Relaxed crystal structures

Bi3NbO5 (I4mm), relaxed in r2SCAN+rVV10:
{"group": "I4mm", "cell": {"a": 3.758, "c": 22.88}, "sites": [["Bi", "2a", 0, 0, 0], ["Bi", "2a", 0, 0, 0.2206], ["Bi", "2a", 0, 0, 0.6064], ["Nb", "2a", 0, 0, 0.8435], ["O", "2a", 0, 0, 0.762], ["O", "4b", 0, 0.5, 0.1645], ["O", "4b", 0, 0.5, 0.3614]]}

Bi3NbO5 (Pca21), relaxed in r2SCAN+rVV10:
{"group": "Pca2_1", "cell": {"a": 5.341, "b": 22.775, "c": 5.295}, "sites": [["O", "4a", 0.2459, -0.0003, 0.73], ["Bi", "4a", 0.0166, -0.0569, 0.4702], ["O", "4a", 0.4331, -0.102, 0.5033], ["Nb", "4a", 0.4981, -0.1823, 0.4994], ["O", "4a", 0.2086, -0.2075, 0.7265], ["O", "4a", 0.6905, -0.1804, 0.8257], ["O", "4a", 0.5969, -0.2808, 0.5409], ["Bi", "4a", 0.9804, -0.2999, 0.4327], ["Bi", "4a", 0.5828, -0.4337, 0.8561]]}

Bi3NbO5 (P-1), relaxed in r2SCAN+rVV10:
{"group": "P-1", "cell": {"a": 5.612, "b": 5.181, "c": 43.418, "alpha": 91.05, "beta": 89.08, "gamma": 89.77}, "sites": [["Bi", "2i", 0.2494, 0.7194, -0.0003], ["O", "2i", 0.408, 0.4182, 0.026], ["O", "2i", 0.9072, 0.5924, 0.026], ["O", "2i", 0.0988, 0.0256, 0.0499], ["O", "2i", 0.5997, -0.0053, 0.0501], ["Nb", "2i", 0.3136, 0.262, 0.0656], ["Nb", "2i", 0.8139, 0.7585, 0.0658], ["O", "2i", 0.1174, 0.5259, 0.0812], ["O", "2i", 0.6169, 0.5037, 0.0813], ["O", "2i", 0.3828, 0.0998, 0.1056], ["O", "2i", 0.8834, 0.9354, 0.1056], ["Bi", "2i", 0.214, 0.8077, 0.1323], ["Bi", "2i", 0.7128, 0.2346, 0.1326], ["O", "2i", 0.0592, 0.1311, 0.1575], ["O", "2i", 0.5596, 0.9181, 0.1574], ["O", "2i", 0.276, 0.576, 0.1875], ["O", "2i", 0.7758, 0.4808, 0.1874], ["Nb", "2i", 0.0989, 0.2886, 0.1995], ["Nb", "2i", 0.5999, 0.7753, 0.1995], ["O", "2i", 0.3445, 0.0727, 0.2116], ["O", "2i", 0.8452, -0.0085, 0.2116], ["O", "2i", 0.0218, 0.3938, 0.2426], ["O", "2i", 0.523, 0.6814, 0.2424], ["Bi", "2i", 0.1481, 0.7948, 0.2595], ["Bi", "2i", 0.6444, 0.2826, 0.2597], ["O", "2i", 0.3628, 0.0736, 0.2934], ["O", "2i", 0.8586, 0.0113, 0.2931], ["O", "2i", 0.2879, 0.5815, 0.2982], ["O", "2i", 0.779, 0.5027, 0.2989], ["Bi", "2i", 0.0791, 0.2922, 0.321], ["Bi", "2i", 0.582, 0.8083, 0.3212], ["Bi", "2i", 0.098, 0.7899, 0.3786], ["Bi", "2i", 0.4258, 0.3323, 0.3924], ["Bi", "2i", 0.7366, 0.7175, 0.4306], ["Bi", "2i", 0.0588, 0.2885, 0.4538], ["Bi", "2i", 0.3271, 0.7069, 0.4899]]}

Bi3NbO5 (P-1), relaxed in r2SCAN+rVV10:
{"group": "P-1", "cell": {"a": 5.689, "b": 4.874, "c": 46.59, "alpha": 85.95, "beta": 87.86, "gamma": 89.7}, "sites": [["O", "2i", -0.1514, 0.6544, -0.0143], ["O", "2i", 0.3488, 0.864, -0.0142], ["Bi", "2i", 0.3172, 0.999, 0.0339], ["Bi", "2i", 0.8155, 0.4555, 0.0337], ["O", "2i", 0.4509, 0.285, 0.0646], ["O", "2i", 0.9504, 0.1278, 0.0644], ["O", "2i", 0.1384, 0.6664, 0.0905], ["O", "2i", 0.6379, 0.7131, 0.0904], ["Nb", "2i", 0.3773, 0.4206, 0.1001], ["Nb", "2i", 0.8766, 0.9422, 0.0999], ["O", "2i", 0.1782, 0.1343, 0.1183], ["O", "2i", 0.6784, 0.2079, 0.1183], ["O", "2i", 0.409, 0.5625, 0.1425], ["O", "2i", 0.9088, 0.7472, 0.1425], ["Bi", "2i", 0.2258, 0.8756, 0.1625], ["Bi", "2i", 0.7276, 0.4073, 0.1624], ["O", "2i", 0.0738, 0.5426, 0.193], ["O", "2i", 0.5732, 0.6979, 0.193], ["O", "2i", 0.3765, 0.1286, 0.2179], ["O", "2i", 0.877, 0.0768, 0.2178], ["Nb", "2i", 0.1336, 0.3598, 0.2283], ["Nb", "2i", 0.633, 0.8385, 0.2281], ["O", "2i", 0.3156, 0.6209, 0.2474], ["O", "2i", 0.8158, 0.5436, 0.247], ["O", "2i", 0.072, 0.1429, 0.2693], ["O", "2i", 0.5726, -0.008, 0.2693], ["Bi", "2i", 0.2531, 0.8308, 0.2915], ["Bi", "2i", 0.7522, 0.2829, 0.2903], ["O", "2i", 0.8769, 0.9063, 0.3183], ["O", "2i", 0.3676, 0.1784, 0.3179], ["Bi", "2i", 0.7545, 0.7706, 0.3595], ["Bi", "2i", 0.3937, 0.2347, 0.3618], ["Bi", "2i", 0.1379, 0.7795, 0.4059], ["Bi", "2i", 0.8287, 0.2305, 0.4307], ["Bi", "2i", 0.4881, 0.7842, 0.46], ["Bi", "2i", 0.1654, 0.2286, 0.4839]]}

Bi3NbO5 (Pc), relaxed in r2SCAN+rVV10:
{"group": "Pc", "cell": {"a": 29.981, "b": 5.417, "c": 5.544, "beta": 90.68}, "sites": [["Bi", "2a", 0, 0.7253, 0.44], ["O", "2a", 0.0008, 0.322, 0.5436], ["O", "2a", 0.0593, 0.9664, 0.7386], ["O", "2a", -0.0584, 0.9682, 0.7317], ["O", "2a", 0.0708, 0.4497, 0.8223], ["O", "2a", -0.0691, 0.4518, 0.8107], ["Nb", "2a", 0.0776, 0.2449, 0.5112], ["Nb", "2a", -0.0774, 0.2439, 0.5015], ["O", "2a", 0.1367, 0.2093, 0.5155], ["O", "2a", -0.1363, 0.2133, 0.4962], ["Bi", "2a", 0.1803, 0.7638, 0.4908], ["Bi", "2a", -0.181, 0.7306, 0.4768], ["O", "2a", -0.2146, 0.5023, 0.7276], ["O", "2a", 0.2177, 0.9929, 0.7493], ["O", "2a", 0.2176, 0.4944, 0.7589], ["Bi", "2a", 0.2655, 0.2734, 0.4641], ["O", "2a", 0.2944, 0.6531, 0.5878], ["Nb", "2a", 0.3557, 0.751, 0.5112], ["O", "2a", 0.372, 0.5457, 0.8454], ["O", "2a", 0.3417, 1.0457, 0.7527], ["O", "2a", 0.4176, 0.843, 0.5695], ["Bi", "2a", 0.4412, 0.2613, 0.446], ["O", "2a", 0.4853, 0.5102, 0.7261], ["Bi", "2a", 0.5242, 0.7843, 0.4554], ["Bi", "2a", 0.6025, 0.2365, 0.518], ["Bi", "2a", 0.6594, 0.7534, 0.5063], ["Bi", "2a", 0.7402, 0.1491, 0.4723]]}

Bi3NbO5 (Pmn21), relaxed in r2SCAN+rVV10:
{"group": "Pmn2_1", "cell": {"a": 3.915, "b": 56.445, "c": 5.651}, "sites": [["Bi", "2a", 0, -0.0158, 0.1988], ["O", "2a", 0, 0.0131, 0.4757], ["O", "2a", 0, 0.0198, 1.0051], ["Nb", "2a", 0, 0.0443, 0.2461], ["O", "2a", 0, -0.0415, 0.7841], ["O", "2a", 0, 0.0601, 0.5699], ["O", "2a", 0, 0.0719, 0.0698], ["Nb", "2a", 0, 0.0877, 0.7461], ["O", "2a", 0, -0.0906, 0.2839], ["O", "2a", 0, 0.1122, 0.5047], ["O", "2a", 0, 0.1189, 0.9754], ["Bi", "2a", 0, -0.1163, 0.6987], ["Bi", "2a", 0, 0.1478, 0.6978], ["O", "2a", 0, -0.1451, 0.9759], ["O", "2a", 0, -0.1519, 0.5058], ["Nb", "2a", 0, -0.1764, 0.7456], ["O", "2a", 0, 0.1736, 0.2864], ["O", "2a", 0, -0.1921, 0.0721], ["O", "2a", 0, -0.2039, 0.5688], ["Nb", "2a", 0, -0.2199, 0.2431], ["O", "2a", 0, 0.2235, 0.7885], ["O", "2a", 0, -0.2438, 1.0017], ["O", "2a", 0, -0.2513, 0.4798], ["Bi", "2a", 0, 0.2488, 0.1876], ["Bi", "2a", 0, -0.2801, 0.2059], ["O", "2a", 0, 0.282, 0.4097], ["O", "2a", 0, 0.2828, 0.9427], ["Bi", "2a", 0, 0.313, 0.1912], ["O", "2a", 0, -0.323, 0.9336], ["O", "2a", 0, -0.3195, 0.4417], ["Bi", "2a", 0, -0.3473, 0.2033], ["Bi", "2a", 0, 0.3914, 0.0506], ["Bi", "2a", 0, -0.4058, -0.0507], ["Bi", "2a", 0, 0.4412, 0.8028], ["Bi", "2a", 0, -0.456, 0.7127], ["Bi", "2a", 0, 0.5062, 0.169]]}

Bi3NbO5 (Pc), relaxed in r2SCAN+rVV10:
{"group": "Pc", "cell": {"a": 5.794, "b": 7.091, "c": 7.456, "beta": 92.25}, "sites": [["Bi", "2a", 0, 0.0152, 0], ["Bi", "2a", 0.2527, 0.4647, 0.6976], ["Bi", "2a", 0.4952, 0.0229, 0.3379], ["Nb", "2a", 0.7465, 0.4969, 0.9482], ["O", "2a", 0.0099, 0.3321, 0.8898], ["O", "2a", 0.4573, 0.3532, 0.4648], ["O", "2a", 0.5071, 0.2952, 0.843], ["O", "2a", 0.7306, 0.4023, 0.1839], ["O", "2a", 0.9701, 0.311, 0.5145]]}

Bi3NbO5 (P-1), relaxed in r2SCAN+rVV10:
{"group": "P-1", "cell": {"a": 5.594, "b": 5.264, "c": 41.856, "alpha": 91.17, "beta": 89.02, "gamma": 90.09}, "sites": [["Bi", "2i", 0.2502, 0.7176, 0.0001], ["O", "2i", 0.4055, 0.4158, 0.0268], ["O", "2i", 0.9059, 0.5917, 0.0268], ["O", "2i", 0.0936, 0.0256, 0.0512], ["O", "2i", 0.5933, -0.011, 0.0511], ["Nb", "2i", 0.3067, 0.2626, 0.0677], ["Nb", "2i", 0.8066, 0.759, 0.0676], ["O", "2i", 0.1098, 0.5191, 0.0839], ["O", "2i", 0.61, 0.5061, 0.0839], ["O", "2i", 0.3817, 0.1002, 0.1086], ["O", "2i", 0.8814, 0.9337, 0.1086], ["Bi", "2i", 0.2138, 0.81, 0.1364], ["Bi", "2i", 0.7144, 0.2336, 0.1363], ["O", "2i", 0.0592, 0.1295, 0.1623], ["O", "2i", 0.559, 0.9229, 0.1623], ["O", "2i", 0.2875, 0.569, 0.1928], ["O", "2i", 0.7878, 0.4938, 0.1927], ["Nb", "2i", 0.1065, 0.2874, 0.2055], ["Nb", "2i", 0.6066, 0.7782, 0.2055], ["O", "2i", 0.3447, 0.0698, 0.2185], ["O", "2i", 0.8445, 0.0013, 0.2185], ["O", "2i", 0.026, 0.3978, 0.2497], ["O", "2i", 0.5262, 0.6826, 0.2497], ["Bi", "2i", 0.1535, 0.788, 0.2687], ["Bi", "2i", 0.6526, 0.2986, 0.2688], ["O", "2i", 0.3666, 0.0639, 0.3045], ["O", "2i", 0.8664, 0.0336, 0.3045], ["O", "2i", 0.3188, 0.5665, 0.3061], ["O", "2i", 0.8189, 0.5313, 0.3063], ["Bi", "2i", 0.0951, 0.2969, 0.3317], ["Bi", "2i", 0.5955, 0.8107, 0.3318], ["Bi", "2i", 0.0771, 0.8261, 0.3951], ["Bi", "2i", 0.5911, 0.2979, 0.395], ["Bi", "2i", 0.0782, 0.3306, 0.4358], ["Bi", "2i", 0.575, 0.8129, 0.4358], ["Bi", "2i", 0.2323, 0.8464, 0.5023]]}

Bi3NbO5 (P-1), relaxed in r2SCAN+rVV10:
{"group": "P-1", "cell": {"a": 5.661, "b": 4.936, "c": 46.238, "alpha": 90.4, "beta": 87.38, "gamma": 90.16}, "sites": [["Bi", "2i", 0.2504, 0.7258, 0.0001], ["O", "2i", 0.4085, 0.4188, 0.0251], ["O", "2i", 0.9089, 0.5831, 0.0251], ["O", "2i", 0.1178, 0.0006, 0.0487], ["O", "2i", 0.6173, 0.0032, 0.0486], ["Nb", "2i", 0.3245, 0.2547, 0.0634], ["Nb", "2i", 0.8244, 0.7544, 0.0633], ["O", "2i", 0.1128, 0.5135, 0.0781], ["O", "2i", 0.6134, 0.4941, 0.078], ["O", "2i", 0.3763, 0.0868, 0.1016], ["O", "2i", 0.8756, 0.9245, 0.1017], ["Bi", "2i", 0.1974, 0.7824, 0.1269], ["Bi", "2i", 0.6986, 0.2345, 0.1267], ["O", "2i", 0.0225, 0.0953, 0.1517], ["O", "2i", 0.5211, 0.9275, 0.1519], ["O", "2i", 0.3071, 0.504, 0.1752], ["O", "2i", 0.807, 0.5205, 0.1751], ["Nb", "2i", 0.0821, 0.261, 0.1901], ["Nb", "2i", 0.5826, 0.7629, 0.1899], ["O", "2i", 0.2747, -0.0041, 0.2049], ["O", "2i", 0.7759, 0.0328, 0.2044], ["O", "2i", 0.0069, 0.4422, 0.2279], ["O", "2i", 0.5059, 0.5945, 0.2283], ["Bi", "2i", 0.1719, 0.7352, 0.2536], ["Bi", "2i", 0.6657, 0.2916, 0.2541], ["O", "2i", 0.3133, 0.4028, 0.2774], ["O", "2i", 0.8161, 0.6253, 0.2776], ["O", "2i", 0.6117, 0.1172, 0.3066], ["O", "2i", 0.1233, 0.8892, 0.3145], ["Bi", "2i", 0.7689, 0.7605, 0.3214], ["Bi", "2i", 0.2753, 0.2729, 0.3224], ["Bi", "2i", 0.9091, 0.6577, 0.3998], ["Bi", "2i", 0.6046, 0.1862, 0.3812], ["Bi", "2i", 0.5419, 0.687, 0.4557], ["Bi", "2i", 0.2359, 0.2274, 0.4326], ["Bi", "2i", 1.1515, 0.7278, 0.5106]]}

Bi3NbO5 (P21/c), relaxed in r2SCAN+rVV10:
{"group": "P2_1/c", "cell": {"a": 44.457, "b": 4.921, "c": 5.665, "beta": 90.46}, "sites": [["Bi", "4e", 0.0239, 0.1045, 0.2523], ["Bi", "4e", 0.0814, 0.5929, 0.2503], ["Bi", "4e", 0.1325, 0.0168, 0.2209], ["Bi", "4e", 0.1967, 0.5212, 0.1657], ["Bi", "4e", 0.3308, 0.018, 0.7181], ["Bi", "4e", 0.4648, 0.5229, 0.1719], ["Nb", "4e", 0.262, 0.013, 0.2906], ["Nb", "4e", 0.3958, 0.5106, 0.5925], ["O", "4e", 0.1619, 0.7238, 0.4789], ["O", "4e", 0.2166, 0.6408, 0.8273], ["O", "4e", 0.2435, 0.2076, 0.5992], ["O", "4e", 0.271, 0.7208, 0.5438], ["O", "4e", 0.2995, 0.1636, 0.3559], ["O", "4e", 0.3517, 0.1585, 0.0438], ["O", "4e", 0.3767, 0.712, 0.282], ["O", "4e", 0.4058, 0.2244, 0.3357], ["O", "4e", 0.4329, 0.6689, 0.5287], ["O", "4e", 0.4854, 0.6493, 0.8455]]}
